Relaxed point defects in TaGeRh (F-43m)

Each is one defect in a periodic cell, named by the atoms that it adds and removes. Nearby atoms may have rearranged, and its site needn't be the most stable one. Unless it was free, the lattice is the bulk crystal's, which may come from another functional.

One interstitial H atom (Ge4HRh4Ta4), relaxed in r2SCAN with the lattice free:
13
Lattice="-0.0384 -0.0384 -5.9527 5.9527 -0.0384 0.0384 5.9527 -6.0296 -5.9527" pbc="T T T"
Rh 7.387 -4.602 -10.354
Ta 5.904 -3.107 -8.883
Ge 8.856 -3.133 -8.857
Rh 10.353 -4.602 -7.388
Rh 7.387 -1.636 -7.388
H 7.061 -4.928 -7.062
Ta 6 -5.989 -6.001
Ge 5.876 -3.064 -5.877
Ta 8.882 -3.107 -5.905
Ge 2.934 -0.122 -5.877
Rh 4.412 -1.586 -4.413
Ta 2.93 -0.056 -2.931
Ge 5.876 -0.122 -2.935
